Relaxed surfaces of In3GaBi4 (P-43m)

Miller indices refer to the conventional cell with roughly a = 6.4 Å. A slab's termination, or an adsorbate's site, needn't be the most stable one. Unless it was free, the lattice is the bulk crystal's, which may come from another functional.

A (221) slab (16 Bi, 4 Ga and 12 In atoms), relaxed in RPBE with the first 14 atoms held:
32
Lattice="9.376 0 0 4.688 14.0639 0 0 0 23.1116" pbc="T T F"
Bi 4.688 6.723 10.023
Ga 9.376 1.563 10.357
In 7.032 8.595 10.357
In 11.72 8.595 10.357
Bi 2.653 3.331 10.982
Bi 6.723 3.331 10.982
In 9.376 4.688 11.462
Bi 9.376 13.18 11.65
Bi 4.688 12.973 12.233
In 2.344 0.781 12.567
In 7.032 0.781 12.567
Ga 9.376 7.813 12.567
Bi 6.723 9.582 13.192
Bi 12.029 9.582 13.192
Bi 9.376 0.485 7.306
Bi 6.993 10.666 8.144
Bi 11.759 10.666 8.144
Ga 4.688 8.918 8.197
In 2.575 1.368 8.61
In 6.801 1.368 8.61
Bi 9.376 13.145 8.605
In 4.688 12.239 9.321
Bi 9.376 6.93 9.526
Bi 4.688 5.083 13.268
In 9.376 10.956 13.843
In 2.401 6.79 14.22
In 6.975 6.79 14.22
Bi 9.376 5.063 14.527
In 4.688 2.724 15.165
Ga 9.376 13.485 15.162
Bi 2.356 0.948 15.574
Bi 7.02 0.948 15.574

A (221) slab with CO2H added as an adsorbate (16 Bi, 1 C, 4 Ga, 1 H, 12 In and 2 O atoms), relaxed in RPBE with the first 19 atoms held:
36
Lattice="9.376 0 0 4.688 14.0639 0 0 0 23.1116" pbc="T T F"
Bi 2.356 0.948 6.288
Bi 7.02 0.948 6.288
In 4.688 2.724 6.696
Ga 9.376 13.485 6.7
Bi 9.376 5.063 7.335
In 2.401 6.79 7.642
In 6.975 6.79 7.642
In 9.376 10.956 8.019
Bi 4.688 5.083 8.593
Bi 6.723 9.582 8.67
Bi 12.029 9.582 8.67
In 2.344 0.781 9.295
In 7.032 0.781 9.295
Ga 9.376 7.813 9.295
Bi 4.688 12.973 9.629
Bi 9.376 13.18 10.212
In 9.376 4.688 10.4
Bi 2.653 3.331 10.879
Bi 6.723 3.331 10.879
Ga 9.398 1.571 11.323
In 6.906 8.389 11.435
In 11.83 8.657 11.526
Bi 9.421 7.003 12.263
Bi 4.646 6.683 12.372
In 4.725 12.414 12.615
Bi 7.451 11.059 12.872
In 2.477 1.515 13.312
Bi 9.505 13.671 13.294
In 7.146 1.601 13.358
Bi 11.885 10.735 13.758
Ga 4.544 8.905 14.02
Bi 9.49 0.545 14.797
C 7.059 10.19 15.064
O 6.133 9.414 15.381
H 8.601 11.092 15.704
O 7.906 10.51 16.07

A (221) slab with CO2H added as an adsorbate (16 Bi, 1 C, 4 Ga, 1 H, 12 In and 2 O atoms), relaxed in RPBE with the first 19 atoms held:
36
Lattice="9.376 0 0 4.688 14.0639 0 0 0 23.1116" pbc="T T F"
Bi 2.356 0.948 6.288
Bi 7.02 0.948 6.288
In 4.688 2.724 6.696
Ga 9.376 13.485 6.7
Bi 9.376 5.063 7.335
In 2.401 6.79 7.642
In 6.975 6.79 7.642
In 9.376 10.956 8.019
Bi 4.688 5.083 8.593
Bi 6.723 9.582 8.67
Bi 12.029 9.582 8.67
In 2.344 0.781 9.295
In 7.032 0.781 9.295
Ga 9.376 7.813 9.295
Bi 4.688 12.973 9.629
Bi 9.376 13.18 10.212
In 9.376 4.688 10.4
Bi 2.653 3.331 10.879
Bi 6.723 3.331 10.879
Ga 9.332 1.558 11.497
In 6.959 8.774 11.559
In 11.827 8.754 11.557
Bi 9.382 7.061 12.235
Bi 4.705 6.796 12.258
In 4.696 12.375 12.555
Bi 9.47 13.306 13.234
In 2.676 1.544 13.398
In 6.622 1.753 13.504
Bi 7.009 10.856 13.745
Ga 4.734 9.087 13.847
Bi 11.787 10.817 13.756
Bi 9.31 0.68 14.457
O 4.018 2.935 15.027
C 5.261 2.967 14.985
O 5.918 3.78 15.855
H 5.239 4.243 16.4

A (221) slab (16 Bi, 4 Ga and 12 In atoms), relaxed in RPBE with the first 19 atoms held:
32
Lattice="9.376 0 0 4.688 14.0639 0 0 0 23.1116" pbc="T T F"
Bi 2.356 0.948 6.288
Bi 7.02 0.948 6.288
In 4.688 2.724 6.696
Ga 9.376 13.485 6.7
Bi 9.376 5.063 7.335
In 2.401 6.79 7.642
In 6.975 6.79 7.642
In 9.376 10.956 8.019
Bi 4.688 5.083 8.593
Bi 6.723 9.582 8.67
Bi 12.029 9.582 8.67
In 2.344 0.781 9.295
In 7.032 0.781 9.295
Ga 9.376 7.813 9.295
Bi 4.688 12.973 9.629
Bi 9.376 13.18 10.212
In 9.376 4.688 10.4
Bi 2.653 3.331 10.879
Bi 6.723 3.331 10.879
Ga 9.376 1.562 11.37
In 6.937 8.74 11.555
In 11.817 8.74 11.555
Bi 9.377 7.044 12.24
Bi 4.69 6.772 12.284
In 4.689 12.358 12.577
In 2.44 1.434 13.291
In 6.937 1.435 13.291
Bi 9.377 13.377 13.256
Bi 6.995 10.795 13.751
Bi 11.759 10.796 13.751
Ga 4.689 9.072 13.856
Bi 9.376 0.519 14.721
